Relaxed structures from a DFT study of an O vacancy near the interface of amorphous Al2O3 on amorphous SiO2

They can include metastable forms and reference structures, such as a clean host or a free molecule. Learned potentials proposed many of the starting structures, and made any amorphous part.

A reaction's end (Al52H2O147Si35), relaxed in r2SCAN:
236
Lattice="11 0 0 0 11 0 0 0 24.3453" pbc="T T T"
Al 5.348 0.994 0.136
Al 2.489 2.901 0.146
Al 2.381 8.406 0.052
O 2.861 6.336 0.204
Si 7.115 7.411 0.244
O 1.036 1.941 0.37
Si 8.889 5.148 0.41
O 4.188 8.695 0.365
O 4.067 2.154 0.509
Al 5.982 4.811 0.577
O 2.383 10.288 0.604
Al 0.876 0.203 0.766
Al 10.506 2.798 0.847
O 7.636 4.344 1.131
O 9.431 1.525 1.179
O 6.054 6.538 1.172
Al 9.836 7.76 1.238
O 8.076 8.306 1.247
O 9.536 6.033 1.645
Al 3.834 9.996 1.624
O 5.132 0.184 1.742
O 1.85 7.989 1.698
O 2.623 3.691 1.772
Al 2.369 6.306 1.938
O 5.423 4.102 2.07
Al 4.159 2.942 2.183
O 10.905 3.532 2.401
O 0.613 10.843 2.511
Al 8.5 1.259 2.573
O 10.504 8.52 2.613
Al 7.397 9.086 2.835
O 7.487 10.828 2.788
Al 5.418 6.769 2.911
O 5.784 8.459 2.949
Al 1.249 9.171 2.889
Al 7.122 4.104 2.993
Al 10.306 5.138 2.992
O 1.176 5.525 2.956
O 7.076 2.265 3.098
Al 1.5 3.667 3.202
O 3.673 6.425 3.182
O 3.061 9.848 3.191
Al 5.918 0.855 3.266
O 4.411 1.983 3.633
O 8.747 4.38 3.683
Al 0.313 0.85 3.929
O 1.649 1.973 3.89
O 6.358 5.607 3.915
O 9.595 1.342 3.972
O 8.372 8.374 4.091
O 10.157 6.256 4.329
Al 10.184 7.983 4.342
O 2.746 4.052 4.439
O 0.971 8.527 4.527
Al 3.86 10.252 4.699
O 5.541 10.812 4.68
Al 3.009 5.741 4.78
Al 3.149 2.317 4.986
Al 9.122 5.176 5.347
Al 9.415 2.349 5.421
O 10.876 3.302 5.401
O 0.237 10.872 5.463
O 2.987 0.508 5.6
O 3.549 8.775 5.637
Al 6.21 5.926 5.747
O 4.399 5.686 5.801
Al 7.871 8.198 5.801
O 7.989 6.373 6.003
Al 1.86 8.301 5.988
O 8.377 3.627 6.054
O 1.986 6.563 6.142
O 7.968 10.019 6.119
Al 6.495 0.007 6.225
O 6.09 7.712 6.162
O 9.828 8.329 6.197
Al 9.686 10.4 6.472
Al 1.59 0.127 6.589
O 6.554 1.648 6.598
O 9.495 1.209 6.75
O 3.539 2.932 6.675
O 10.295 5.469 6.726
Al 4.715 8.492 6.918
Al 0.001 3.924 7.009
O 6.097 4.577 7.001
Al 7.106 3.151 7.138
Al 4.337 4.531 7.245
O 5.59 9.971 7.26
O 1.674 9.494 7.364
Al 9.827 6.906 7.622
O 1.273 1.437 7.7
O 1.573 4.217 7.662
Al 1.857 5.927 7.883
Al 2.529 2.782 8.236
O 10.12 10.471 8.222
Al 10.516 1.304 8.34
O 10.145 3.099 8.35
O 3.582 5.876 8.314
O 0.469 6.969 8.459
O 8.798 8.115 8.567
O 3.982 8.748 8.55
O 8.716 5.682 8.739
O 7.359 3.288 8.935
O 4.252 3.602 8.961
Al 2.41 9.379 9.03
Al 5.706 9.606 9.003
Al 8.988 4.025 9.316
Al 8.95 9.705 9.296
O 7.322 10.365 9.334
Al 7.747 6.987 9.402
O 6.218 7.902 9.606
O 5.053 0.155 9.671
Al 5.834 3.642 9.813
O 1.936 2.724 9.925
O 2.422 10.866 9.966
Al 3.732 5.324 10.103
O 1.775 5.45 10.085
O 10.851 1.054 10.194
Al 0.675 6.862 10.239
O 1.875 8.207 10.337
O 5.61 5.274 10.38
Al 6.67 0.671 10.465
Al 1.59 1.254 10.826
O 8.29 1.292 10.813
O 9.812 4.095 10.852
O 9.507 9.934 10.919
O 5.941 2.433 11.107
O 7.752 6.687 11.122
O 3.994 6.851 11.112
Al 4.034 10.846 11.073
Si 9.63 0.503 11.209
Al 1.507 3.977 11.227
Al 5.853 6.947 11.2
O 10.308 7.186 11.199
Si 2.951 7.987 11.623
O 3.305 4.151 11.67
O 3.737 9.322 11.82
O 5.828 10.925 11.886
O 3.087 0.966 12.069
Si 9.068 6.771 12.146
O 0.962 2.43 12.197
O 7.653 3.998 12.299
Si 9.223 4.467 12.339
O 0.886 5.08 12.485
Si 6.474 2.979 12.601
O 10.066 0.831 12.731
O 2.066 7.429 12.838
O 6.019 7.735 12.767
Si 10.777 2.17 13.319
O 5.325 3.896 13.295
Si 3.714 4.007 13.258
O 8.619 7.858 13.273
Si 6.147 0.199 13.448
O 6.863 1.675 13.492
O 9.859 3.478 13.455
Si 1.642 6.009 13.541
Si 3.286 1.065 13.703
Si 7.118 8.319 13.779
O 3.192 2.653 14.006
O 3.026 5.261 14.033
O 7.029 9.964 13.975
O 4.695 0.402 14.15
O 2.144 0.221 14.459
O 0.619 6.38 14.723
O 0.186 1.828 14.838
H 6.979 4.72 15.191
H 7.634 4.381 15.276
O 6.951 7.745 15.278
Si 1.054 0.683 15.57
O 0.194 10.44 16.097
Si 10.974 6.549 16.182
O 9.782 5.477 16.447
O 10.358 8.033 16.391
O 1.823 1.322 16.816
Si 6.834 7.874 16.872
Si 10.675 9.389 17.212
O 1.142 6.305 17.259
O 5.386 7.291 17.286
O 7.051 9.458 17.301
O 8.142 1.225 17.598
O 7.801 6.783 17.577
O 1.689 3.76 17.658
Si 8.835 5.567 17.772
O 3.186 8.333 17.925
O 8.203 4.057 17.99
O 9.42 9.996 18.007
Si 1.859 2.236 18.124
Si 7.946 10.622 18.062
Si 1.844 5.253 18.245
O 3.402 5.694 18.283
Si 4.191 7.12 18.319
O 0.709 9.051 18.391
Si 8.008 2.551 18.599
O 3.293 2.026 18.852
O 9.753 6.118 18.997
Si 2.185 9.02 18.984
O 0.741 1.731 19.209
O 6.521 2.319 19.238
O 2.63 10.526 19.26
O 7.286 10.796 19.545
O 1.099 5.243 19.694
Si 3.329 0.806 19.921
O 9.052 2.424 19.857
O 4.676 7.277 19.873
O 4.833 0.427 20.224
Si 6.335 0.976 20.152
Si 10.664 5.747 20.285
O 2.288 8.132 20.34
Si 0.797 1.412 20.817
O 9.703 4.706 21.056
Si 3.609 7.534 21.075
O 2.384 1.241 21.191
Si 9.576 3.136 21.232
O 10.97 0.12 21.299
O 10.995 6.817 21.414
O 0.076 2.628 21.592
O 6.632 1.348 21.665
O 3.321 6.2 21.926
O 4.258 8.637 22.063
O 9.923 8.975 22.118
O 8.566 2.837 22.453
Si 10.106 10.512 22.546
Si 0.011 7.875 22.62
O 8.673 0.224 22.739
Si 7.714 1.513 22.835
O 1.522 8.362 22.924
O 2.473 4.06 23.253
Si 3.405 5.362 23.304
Si 5.039 9.145 23.35
O 5.125 10.716 23.37
O 6.452 8.354 23.497
O 4.941 4.914 23.592
O 7.999 6.231 23.875
O 10.833 10.503 23.972
O 10.487 7.373 24.064
O 6.874 1.732 24.194
O 10.003 4.17 24.223

A reaction's end (Al52H2O147Si35), relaxed in r2SCAN:
236
Lattice="11 0 0 0 11 0 0 0 24.3453" pbc="T T T"
Al 2.399 8.383 0.041
Al 5.355 0.984 0.133
Al 2.51 2.907 0.146
O 2.885 6.326 0.196
Si 7.133 7.398 0.25
O 4.207 8.672 0.348
O 1.065 1.938 0.371
Si 8.905 5.13 0.409
O 4.083 2.153 0.515
Al 6.007 4.801 0.586
O 2.411 10.268 0.593
Al 0.914 0.194 0.745
Al 10.527 2.786 0.839
O 7.657 4.327 1.14
O 9.438 1.522 1.159
O 6.073 6.526 1.181
Al 9.854 7.744 1.232
O 8.095 8.29 1.253
O 9.556 6.016 1.641
Al 3.859 9.97 1.618
O 5.142 0.174 1.739
O 1.87 7.974 1.692
O 2.646 3.705 1.773
Al 2.391 6.291 1.938
O 5.442 4.1 2.082
Al 4.176 2.941 2.187
O 10.926 3.521 2.393
Al 8.507 1.248 2.549
O 0.637 10.839 2.489
O 10.518 8.515 2.603
Al 7.404 9.076 2.832
O 7.497 10.819 2.778
Al 5.433 6.759 2.923
O 5.785 8.455 2.937
Al 1.266 9.162 2.88
Al 7.134 4.093 3.002
Al 10.324 5.123 2.991
O 1.185 5.521 2.952
O 7.088 2.254 3.096
Al 1.52 3.673 3.205
O 3.687 6.415 3.196
O 3.074 9.842 3.184
Al 5.928 0.846 3.262
O 4.424 1.983 3.638
O 8.766 4.35 3.688
Al 0.332 0.859 3.894
O 9.612 1.345 3.939
O 1.666 1.982 3.891
O 6.376 5.601 3.936
O 8.372 8.363 4.089
O 10.158 6.249 4.32
Al 10.193 7.977 4.332
O 2.762 4.056 4.45
O 0.99 8.511 4.515
Al 3.864 10.254 4.693
O 5.546 10.812 4.679
Al 3.028 5.742 4.808
Al 3.166 2.323 4.998
Al 9.131 5.177 5.345
Al 9.406 2.393 5.358
O 10.871 3.343 5.379
O 0.258 10.878 5.419
O 3 0.514 5.601
O 3.556 8.776 5.632
O 4.415 5.687 5.834
Al 6.228 5.928 5.774
Al 7.892 8.207 5.816
O 8.009 6.378 6.021
Al 1.865 8.297 5.987
O 8.366 3.642 6.052
O 7.966 10.042 6.094
Al 6.492 0.025 6.226
O 1.994 6.562 6.169
O 6.104 7.72 6.169
O 9.84 8.345 6.157
Al 9.692 10.442 6.371
Al 1.591 0.128 6.573
O 6.546 1.665 6.605
O 9.503 1.251 6.686
O 3.543 2.942 6.7
O 10.29 5.462 6.731
Al 4.727 8.507 6.911
Al 10.988 3.915 7.012
O 6.113 4.59 7.051
Al 7.12 3.154 7.164
Al 4.348 4.536 7.287
O 5.59 9.992 7.268
O 1.677 9.5 7.352
Al 9.786 6.885 7.607
O 1.262 1.446 7.673
O 1.555 4.215 7.675
Al 1.83 5.926 7.918
O 10.103 10.473 8.105
Al 2.512 2.782 8.241
Al 10.497 1.301 8.294
O 10.134 3.105 8.375
O 3.558 5.861 8.353
O 8.661 8.091 8.417
O 0.418 6.968 8.475
O 3.986 8.751 8.539
O 8.722 5.691 8.792
O 7.382 3.267 8.97
O 4.272 3.603 9.005
Al 2.414 9.379 9.017
Al 5.693 9.62 9.014
Al 8.899 9.684 9.1
O 7.317 10.396 9.314
Al 8.991 4.039 9.363
Al 7.716 6.988 9.427
O 6.198 7.928 9.648
O 5.075 0.125 9.768
O 1.911 2.706 9.927
Al 5.857 3.643 9.855
O 2.431 10.856 9.963
O 10.82 0.976 10.113
Al 3.732 5.319 10.137
O 1.726 5.449 10.117
Al 0.639 6.882 10.257
O 1.876 8.201 10.305
O 5.638 5.29 10.418
Al 6.702 0.603 10.596
O 9.623 9.685 10.654
Al 1.549 1.212 10.799
O 9.688 4.103 10.954
O 8.35 0.98 11.085
O 3.986 6.852 11.137
Al 4.014 10.838 11.136
Si 9.747 0.192 11.157
O 6.037 2.452 11.166
Al 1.498 3.942 11.245
O 7.769 6.784 11.172
Al 5.848 6.985 11.256
O 10.314 7.189 11.275
Si 2.917 7.98 11.616
O 3.296 4.154 11.671
O 3.684 9.316 11.868
O 5.767 10.961 12.018
O 3.054 0.986 12.075
O 0.902 2.341 12.171
Si 8.994 7.271 12.187
Si 9.194 3.971 12.496
O 7.574 4.126 12.502
O 10.561 0.227 12.573
O 0.911 4.968 12.552
Si 6.423 3.035 12.694
O 1.97 7.405 12.773
O 5.966 7.796 12.822
O 8.455 8.604 12.968
O 9.419 2.486 13.068
Si 10.789 1.712 13.215
Si 3.635 4.052 13.283
H 9.066 6.344 13.292
O 5.233 3.9 13.363
H 9.801 4.797 13.495
Si 1.598 6.006 13.539
Si 6.019 0.319 13.579
O 6.787 1.753 13.611
Si 3.173 1.142 13.709
Si 7.03 8.523 13.788
O 3.008 2.727 13.996
O 3.02 5.343 14.047
O 4.577 0.582 14.245
O 6.749 10.074 14.252
O 2.086 0.214 14.447
O 0.58 6.414 14.71
O 0.06 1.652 14.8
O 7.138 7.75 15.217
Si 1.015 0.617 15.595
Si 10.956 6.524 16.18
O 0.247 10.341 16.168
O 9.793 5.42 16.434
O 10.301 7.985 16.444
O 1.756 1.355 16.796
Si 6.894 7.848 16.809
O 1.155 6.299 17.224
O 5.405 7.325 17.184
Si 10.679 9.316 17.279
O 7.118 9.416 17.288
O 7.785 6.712 17.545
O 8.169 1.181 17.607
O 1.73 3.775 17.652
Si 8.838 5.515 17.753
O 3.23 8.369 17.919
O 8.198 4.009 17.965
Si 1.856 2.248 18.114
O 9.457 9.974 18.083
Si 7.973 10.583 18.077
Si 1.877 5.274 18.221
O 3.433 5.727 18.233
Si 4.242 7.144 18.261
O 0.716 8.932 18.441
Si 8.014 2.512 18.594
O 3.296 1.991 18.812
O 9.754 6.075 18.976
Si 2.206 8.991 18.997
O 0.741 1.775 19.215
O 6.524 2.277 19.226
O 2.573 10.52 19.27
O 7.277 10.754 19.543
O 1.133 5.274 19.672
O 4.746 7.266 19.818
Si 3.32 0.791 19.904
O 9.054 2.415 19.858
Si 6.328 0.937 20.142
O 4.821 0.393 20.199
Si 10.686 5.747 20.263
O 2.359 8.096 20.339
Si 0.803 1.41 20.812
Si 3.695 7.505 21.042
O 9.754 4.694 21.051
O 2.395 1.261 21.176
Si 9.573 3.131 21.233
O 0.005 0.088 21.262
O 10.995 6.835 21.382
O 0.052 2.583 21.626
O 6.623 1.31 21.657
O 3.4 6.18 21.909
O 4.328 8.613 22.034
O 9.926 8.976 22.124
O 8.521 2.869 22.429
Si 10.132 10.518 22.523
Si 0.018 7.872 22.608
O 8.714 0.262 22.705
Si 7.713 1.518 22.815
O 1.533 8.347 22.917
O 2.499 4.058 23.243
Si 3.441 5.353 23.297
Si 5.066 9.131 23.341
O 5.128 10.704 23.37
O 6.483 8.352 23.506
O 4.97 4.894 23.601
O 8.008 6.211 23.88
O 10.865 10.519 23.945
O 10.494 7.361 24.052
O 6.881 1.717 24.182
O 10.016 4.154 24.212

A reaction's end (Al52H2O147Si35), relaxed in HSE06:
236
Lattice="11 0 0 0 11 0 0 0 24.3453" pbc="T T T"
Al 5.353 1.003 0.132
Al 2.368 8.416 0.063
Al 2.49 2.902 0.155
O 2.863 6.337 0.22
Si 7.109 7.416 0.265
O 1.032 1.949 0.379
Si 8.876 5.15 0.424
O 4.17 8.715 0.371
O 4.07 2.159 0.513
Al 5.974 4.823 0.594
O 2.355 10.293 0.614
Al 0.85 0.214 0.776
Al 10.502 2.801 0.861
O 7.625 4.354 1.147
O 9.448 1.516 1.207
O 6.046 6.545 1.188
Al 9.831 7.759 1.245
O 8.074 8.303 1.266
O 9.542 6.032 1.646
Al 3.814 10.024 1.617
O 5.128 0.194 1.739
O 1.85 7.993 1.708
O 2.624 3.682 1.781
Al 2.372 6.314 1.95
O 5.42 4.101 2.08
Al 4.16 2.939 2.188
O 10.907 3.54 2.408
O 0.606 10.85 2.524
Al 8.499 1.259 2.588
O 10.508 8.519 2.615
Al 7.398 9.089 2.849
O 7.481 10.832 2.794
Al 5.419 6.77 2.929
Al 1.246 9.18 2.892
Al 7.118 4.106 3
Al 10.307 5.139 2.997
O 1.181 5.525 2.958
O 5.796 8.451 2.972
O 7.074 2.266 3.099
Al 1.503 3.673 3.207
O 3.674 6.429 3.193
O 3.06 9.863 3.19
Al 5.915 0.857 3.267
O 4.405 1.981 3.636
O 8.744 4.385 3.686
Al 0.309 0.859 3.94
O 1.642 1.984 3.903
O 6.354 5.602 3.924
O 9.591 1.344 3.986
O 8.383 8.387 4.098
O 10.156 6.259 4.329
Al 10.187 7.985 4.347
O 2.749 4.055 4.441
O 0.97 8.536 4.531
Al 3.857 10.268 4.697
O 5.538 10.823 4.685
Al 3.015 5.742 4.786
Al 3.144 2.322 4.989
Al 9.121 5.18 5.348
Al 9.412 2.357 5.428
O 10.867 3.314 5.404
O 0.236 10.876 5.471
O 2.98 0.517 5.601
O 3.553 8.791 5.636
O 4.401 5.693 5.809
Al 6.211 5.929 5.752
Al 7.879 8.2 5.804
O 7.987 6.377 5.999
Al 1.868 8.311 5.986
O 8.376 3.634 6.058
O 1.994 6.574 6.141
O 7.97 10.021 6.12
Al 6.5 0.011 6.226
O 6.096 7.715 6.167
O 9.826 8.329 6.201
Al 9.684 10.409 6.473
Al 1.587 0.131 6.594
O 6.567 1.649 6.594
O 3.532 2.939 6.679
O 10.294 5.477 6.725
O 9.497 1.216 6.751
Al 4.724 8.506 6.909
Al 10.989 3.929 7.011
O 6.092 4.574 6.993
Al 7.103 3.154 7.136
Al 4.337 4.532 7.249
O 5.6 9.977 7.265
O 1.683 9.499 7.365
Al 9.828 6.908 7.626
O 1.271 1.442 7.701
O 1.561 4.221 7.662
Al 1.854 5.927 7.876
Al 2.521 2.792 8.233
O 10.115 10.48 8.218
Al 10.515 1.31 8.336
O 3.572 5.867 8.313
O 10.137 3.103 8.35
O 0.471 6.959 8.464
O 3.991 8.746 8.54
O 8.808 8.117 8.572
O 8.717 5.69 8.735
O 7.353 3.298 8.929
O 4.255 3.604 8.962
Al 2.423 9.376 9.03
Al 5.71 9.597 9.006
Al 8.978 4.032 9.309
Al 8.953 9.708 9.294
O 7.322 10.349 9.347
Al 7.757 6.992 9.405
O 6.223 7.894 9.603
O 5.06 0.141 9.678
Al 5.833 3.639 9.817
O 1.946 2.723 9.925
O 2.428 10.861 9.965
Al 3.733 5.318 10.097
O 1.779 5.443 10.094
O 10.855 1.055 10.185
Al 0.679 6.854 10.244
O 1.881 8.199 10.33
O 5.609 5.269 10.379
Al 6.671 0.656 10.474
Al 1.593 1.25 10.819
O 8.292 1.276 10.8
O 9.774 4.092 10.852
O 9.524 9.934 10.909
O 5.957 2.431 11.11
O 7.755 6.68 11.119
O 3.998 6.844 11.101
Al 4.033 10.838 11.073
Si 9.637 0.501 11.197
Al 1.526 3.972 11.233
Al 5.856 6.938 11.192
O 10.312 7.174 11.204
Si 2.957 7.976 11.613
O 3.313 4.145 11.675
O 3.739 9.31 11.808
O 5.82 10.924 11.892
O 3.082 0.951 12.07
Si 9.068 6.762 12.145
O 0.965 2.425 12.186
O 7.647 3.994 12.344
Si 9.214 4.46 12.343
O 0.894 5.071 12.485
Si 6.473 2.966 12.611
O 10.067 0.833 12.716
O 2.076 7.414 12.827
O 6.018 7.719 12.758
Si 10.78 2.166 13.306
O 5.32 3.873 13.304
Si 3.713 3.995 13.262
O 8.609 7.843 13.273
O 9.871 3.475 13.448
Si 6.14 0.187 13.452
O 6.858 1.659 13.497
Si 1.65 6.001 13.538
Si 3.284 1.054 13.702
Si 7.109 8.303 13.774
O 3.187 2.64 14
O 3.027 5.248 14.034
O 7.016 9.947 13.968
O 4.691 0.394 14.154
O 2.147 0.211 14.46
O 0.632 6.382 14.718
O 0.184 1.812 14.821
H 7.522 4.301 15.348
H 6.886 4.675 15.257
O 6.931 7.734 15.271
Si 1.057 0.682 15.563
O 0.21 10.441 16.106
Si 10.988 6.55 16.175
O 9.794 5.484 16.438
O 10.382 8.035 16.388
O 1.824 1.344 16.795
Si 6.834 7.868 16.865
O 1.155 6.3 17.247
Si 10.69 9.387 17.214
O 5.392 7.294 17.303
O 7.069 9.45 17.283
O 8.149 1.217 17.577
O 7.802 6.772 17.556
O 1.689 3.766 17.671
Si 8.84 5.563 17.756
O 3.195 8.327 17.938
O 8.213 4.051 17.962
O 9.43 9.994 17.997
Si 7.956 10.617 18.042
Si 1.865 2.239 18.111
Si 1.847 5.26 18.247
O 3.405 5.694 18.289
Si 4.198 7.116 18.331
O 0.721 9.049 18.396
Si 8.017 2.547 18.571
O 3.299 2.026 18.83
O 9.744 6.115 18.988
Si 2.196 9.021 18.99
O 0.754 1.719 19.192
O 6.533 2.317 19.212
O 2.638 10.528 19.248
O 7.285 10.794 19.517
O 1.093 5.269 19.688
O 9.062 2.429 19.826
Si 3.334 0.811 19.9
O 4.679 7.264 19.884
Si 6.341 0.975 20.122
O 4.838 0.435 20.195
Si 10.655 5.757 20.278
O 2.306 8.145 20.352
Si 0.808 1.416 20.799
O 9.7 4.706 21.039
Si 3.618 7.532 21.086
O 2.394 1.25 21.169
Si 9.581 3.136 21.202
O 10.981 0.136 21.3
O 10.975 6.821 21.414
O 6.637 1.337 21.636
O 0.086 2.641 21.554
O 3.326 6.205 21.943
O 4.273 8.63 22.072
O 9.935 8.988 22.104
O 8.575 2.823 22.418
Si 10.112 10.521 22.537
Si 0 7.878 22.621
O 8.676 0.223 22.724
Si 7.716 1.508 22.805
O 1.512 8.347 22.938
O 2.479 4.065 23.268
Si 3.406 5.368 23.32
Si 5.034 9.152 23.362
O 5.112 10.721 23.377
O 6.446 8.367 23.529
O 4.941 4.922 23.608
O 7.982 6.232 23.895
O 10.829 10.517 23.964
O 10.457 7.389 24.06
O 6.877 1.729 24.162
O 9.973 4.159 24.236

A reaction's end (Al52H2O147Si35), relaxed in HSE06:
236
Lattice="11 0 0 0 11 0 0 0 24.3453" pbc="T T T"
Al 5.359 0.995 0.128
Al 2.385 8.393 0.052
Al 2.509 2.909 0.156
O 2.884 6.331 0.213
Si 7.125 7.405 0.274
O 1.057 1.948 0.379
Si 8.89 5.135 0.425
O 4.187 8.696 0.354
O 4.084 2.158 0.518
Al 5.997 4.815 0.604
O 2.378 10.275 0.601
Al 0.883 0.207 0.755
Al 10.52 2.791 0.855
O 9.453 1.514 1.188
O 7.643 4.34 1.158
O 6.063 6.535 1.2
Al 9.847 7.744 1.242
O 8.091 8.289 1.273
O 9.559 6.017 1.645
Al 3.833 10.002 1.61
O 5.137 0.186 1.735
O 1.871 7.982 1.704
O 2.645 3.694 1.782
Al 2.393 6.303 1.952
O 5.437 4.1 2.093
Al 4.175 2.938 2.193
O 10.927 3.528 2.404
O 0.628 10.849 2.502
Al 8.505 1.25 2.567
O 10.521 8.516 2.607
O 7.489 10.823 2.786
Al 5.435 6.761 2.942
Al 7.406 9.08 2.851
Al 1.262 9.174 2.883
Al 7.129 4.097 3.011
Al 10.324 5.125 2.997
O 1.189 5.52 2.953
O 5.8 8.447 2.966
O 7.085 2.256 3.098
Al 1.522 3.68 3.21
O 3.688 6.42 3.208
O 3.072 9.862 3.183
Al 5.924 0.85 3.262
O 4.417 1.982 3.641
O 8.762 4.356 3.693
Al 0.327 0.87 3.907
O 1.658 1.993 3.906
O 6.372 5.596 3.945
O 9.606 1.348 3.957
O 8.385 8.378 4.1
O 10.159 6.253 4.32
Al 10.196 7.98 4.338
O 2.766 4.06 4.453
O 0.989 8.524 4.519
Al 3.862 10.272 4.691
O 5.544 10.826 4.684
Al 3.039 5.741 4.814
Al 3.159 2.329 5.003
Al 9.134 5.181 5.347
Al 9.405 2.401 5.37
O 10.861 3.355 5.387
O 0.255 10.885 5.428
O 2.993 0.523 5.603
O 3.562 8.793 5.628
O 4.42 5.691 5.842
Al 6.231 5.931 5.78
Al 7.903 8.209 5.824
O 8.009 6.38 6.018
Al 1.875 8.309 5.983
O 8.369 3.649 6.061
O 7.971 10.045 6.098
Al 6.5 0.032 6.228
O 2.005 6.574 6.162
O 6.113 7.722 6.177
O 9.843 8.343 6.163
Al 9.691 10.453 6.376
Al 1.588 0.134 6.578
O 6.564 1.668 6.607
O 9.508 1.26 6.694
O 3.537 2.949 6.707
O 10.291 5.471 6.731
Al 4.737 8.521 6.901
Al 10.972 3.919 7.022
O 6.112 4.589 7.047
Al 7.122 3.159 7.169
Al 4.352 4.536 7.293
O 5.596 10 7.267
O 1.688 9.506 7.352
Al 9.793 6.889 7.61
O 1.26 1.451 7.676
O 1.542 4.218 7.677
Al 1.832 5.926 7.901
O 10.099 10.482 8.105
Al 2.502 2.793 8.239
Al 10.499 1.307 8.296
O 3.55 5.853 8.35
O 10.127 3.109 8.387
O 8.666 8.093 8.411
O 0.43 6.959 8.475
O 3.996 8.752 8.526
O 8.727 5.698 8.789
O 7.379 3.279 8.971
O 4.279 3.609 9.009
Al 2.428 9.377 9.016
Al 5.698 9.615 9.011
Al 8.899 9.685 9.097
O 7.316 10.387 9.316
Al 8.984 4.049 9.371
Al 7.721 6.993 9.417
O 6.201 7.922 9.636
O 5.083 0.114 9.773
O 1.923 2.702 9.93
Al 5.86 3.644 9.864
O 2.439 10.852 9.963
O 10.828 0.971 10.108
Al 3.736 5.314 10.131
O 1.737 5.44 10.13
Al 0.654 6.873 10.256
O 1.889 8.195 10.297
O 5.641 5.29 10.416
Al 6.706 0.59 10.599
O 9.624 9.682 10.647
Al 1.555 1.206 10.795
O 9.653 4.121 10.968
Si 9.754 0.186 11.146
O 8.357 0.966 11.068
O 3.995 6.847 11.126
Al 4.017 10.829 11.134
O 6.057 2.457 11.175
O 7.772 6.788 11.156
Al 5.854 6.981 11.242
Al 1.52 3.936 11.253
O 10.322 7.19 11.256
Si 2.927 7.97 11.608
O 3.309 4.149 11.678
O 3.689 9.306 11.858
O 5.765 10.962 12.017
O 3.056 0.972 12.076
O 0.908 2.334 12.163
Si 9.006 7.243 12.171
Si 9.193 3.961 12.514
O 10.573 0.216 12.555
O 7.577 4.12 12.554
O 0.919 4.955 12.557
Si 6.428 3.026 12.71
O 1.983 7.387 12.76
O 5.976 7.786 12.806
O 9.42 2.46 13.041
O 8.474 8.549 12.993
Si 10.793 1.699 13.198
H 9.09 6.275 13.239
Si 3.642 4.04 13.288
O 5.236 3.883 13.375
H 9.825 4.748 13.535
Si 1.609 5.995 13.536
Si 6.021 0.304 13.579
O 6.784 1.737 13.619
Si 3.18 1.127 13.707
Si 7.033 8.5 13.781
O 3.018 2.71 13.992
O 3.023 5.328 14.051
O 4.58 0.559 14.245
O 6.762 10.056 14.229
O 2.091 0.206 14.445
O 0.594 6.413 14.704
O 0.058 1.636 14.782
O 7.107 7.737 15.214
Si 1.019 0.617 15.584
Si 10.97 6.527 16.172
O 0.264 10.347 16.177
O 9.802 5.43 16.424
O 10.328 7.99 16.437
O 1.759 1.379 16.767
Si 6.886 7.842 16.806
O 1.165 6.294 17.215
O 5.405 7.32 17.205
Si 10.691 9.319 17.278
O 7.121 9.409 17.273
O 7.785 6.707 17.527
O 8.168 1.177 17.582
O 1.716 3.778 17.668
Si 8.838 5.514 17.735
O 8.2 4.007 17.927
O 3.229 8.351 17.93
Si 1.855 2.248 18.098
O 9.457 9.972 18.064
Si 7.974 10.58 18.054
Si 1.873 5.277 18.226
O 3.43 5.718 18.245
Si 4.24 7.131 18.276
O 0.721 8.939 18.447
Si 8.017 2.512 18.561
O 3.295 1.993 18.79
O 9.741 6.071 18.966
Si 2.213 8.991 19
O 0.747 1.747 19.188
O 6.531 2.281 19.198
O 2.589 10.519 19.249
O 7.272 10.757 19.514
O 1.12 5.298 19.669
O 9.059 2.427 19.819
O 4.741 7.251 19.831
Si 3.321 0.795 19.879
Si 6.33 0.943 20.111
O 4.824 0.407 20.174
Si 10.67 5.756 20.257
O 2.37 8.114 20.352
Si 0.806 1.41 20.789
O 9.742 4.697 21.037
O 2.396 1.259 21.15
Si 3.698 7.506 21.055
Si 9.576 3.132 21.197
O 0 0.106 21.265
O 10.971 6.837 21.385
O 6.627 1.307 21.625
O 0.064 2.603 21.574
O 3.398 6.188 21.928
O 4.341 8.608 22.043
O 9.933 8.986 22.114
O 8.537 2.847 22.395
Si 10.129 10.525 22.517
Si 0.004 7.873 22.612
O 8.703 0.251 22.698
Si 7.712 1.512 22.785
O 1.518 8.333 22.933
O 2.502 4.065 23.261
Si 3.439 5.361 23.314
Si 5.06 9.14 23.353
O 5.116 10.711 23.375
O 6.475 8.366 23.54
O 4.966 4.905 23.618
O 7.99 6.215 23.902
O 10.855 10.534 23.938
O 6.881 1.72 24.149
O 10.464 7.375 24.052
O 9.985 4.145 24.228
